Relaxed crystal structures

CaLa2Bi2 (P4/mbm), relaxed in r2SCAN+rVV10:
{"group": "P4/mbm", "cell": {"a": 8.683, "c": 4.479}, "sites": [["Ca", "2a", 0, 0, 0], ["La", "4h", 0.1527, 0.6527, 0.5], ["Bi", "4g", 0.3474, 0.8474, 0]]}

La3RhBi (Pnma), relaxed in r2SCAN+rVV10:
{"group": "Pnma", "cell": {"a": 8.502, "b": 4.746, "c": 15.382}, "sites": [["La", "4c", 0.0344, 0.25, 0.0975], ["La", "4c", 0.1395, 0.25, 0.5073], ["La", "4c", 0.3031, 0.25, 0.7865], ["Rh", "4c", 0.1776, 0.25, 0.9375], ["Bi", "4c", 0.4162, 0.25, 0.1798]]}

LaPb2Bi2 (Cmcm), relaxed in r2SCAN+rVV10:
{"group": "Cmcm", "cell": {"a": 4.665, "b": 28.478, "c": 4.721}, "sites": [["La", "4c", 0, 0.1587, 0.25], ["Pb", "4c", 0, 0.5485, 0.25], ["Pb", "4c", 0, 0.9507, 0.25], ["Bi", "4c", 0, 0.3633, 0.25], ["Bi", "4c", 0, 0.7502, 0.25]]}

LaPb2Bi2 (Cmcm), relaxed in r2SCAN:
{"group": "Cmcm", "cell": {"a": 4.69, "b": 28.911, "c": 4.734}, "sites": [["La", "4c", 0, 0.1596, 0.25], ["Pb", "4c", 0, 0.5487, 0.25], ["Pb", "4c", 0, 0.9505, 0.25], ["Bi", "4c", 0, 0.364, 0.25], ["Bi", "4c", 0, 0.7501, 0.25]]}

LaRhBi2 (P4/nmm), relaxed in r2SCAN+rVV10:
{"group": "P4/nmm", "origin": 2, "cell": {"a": 4.6, "c": 10.019}, "sites": [["La", "2c", 0.25, 0.25, 0.2356], ["Rh", "2a", 0.75, 0.25, 0], ["Bi", "2b", 0.75, 0.25, 0.5], ["Bi", "2c", 0.25, 0.25, 0.8499]]}

LaAg2Bi2 (Cmcm), relaxed in r2SCAN+rVV10:
{"group": "Cmcm", "cell": {"a": 4.61, "b": 24.406, "c": 4.593}, "sites": [["La", "4c", 0, 0.1437, 0.25], ["Ag", "4c", 0, 0.5336, 0.25], ["Ag", "4c", 0, 0.9665, 0.25], ["Bi", "4c", 0, 0.3905, 0.25], ["Bi", "4c", 0, 0.7503, 0.25]]}

LaAg2Bi2 (P4/nmm), relaxed in r2SCAN+rVV10:
{"group": "P4/nmm", "origin": 2, "cell": {"a": 4.829, "c": 11.653}, "sites": [["La", "2c", 0.25, 0.25, 0.2506], ["Ag", "2a", 0.75, 0.25, 0], ["Ag", "2c", 0.25, 0.25, 0.6335], ["Bi", "2b", 0.75, 0.25, 0.5], ["Bi", "2c", 0.25, 0.25, 0.8636]]}

LaCu2Bi2 (Cmcm), no spin, relaxed in r2SCAN+rVV10:
{"group": "Cmcm", "cell": {"a": 4.506, "b": 23.033, "c": 4.504}, "sites": [["La", "4c", 0, 0.1353, 0.25], ["Cu", "4c", 0, 0.5253, 0.25], ["Cu", "4c", 0, 0.9777, 0.25], ["Bi", "4c", 0, 0.4043, 0.25], ["Bi", "4c", 0, 0.7503, 0.25]]}

LaCu2Bi2 (P4/nmm), no spin, relaxed in r2SCAN+rVV10:
{"group": "P4/nmm", "origin": 2, "cell": {"a": 4.781, "c": 10.271}, "sites": [["La", "2c", 0.25, 0.25, 0.2342], ["Cu", "2a", 0.75, 0.25, 0], ["Cu", "2c", 0.25, 0.25, 0.6248], ["Bi", "2b", 0.75, 0.25, 0.5], ["Bi", "2c", 0.25, 0.25, 0.8739]]}
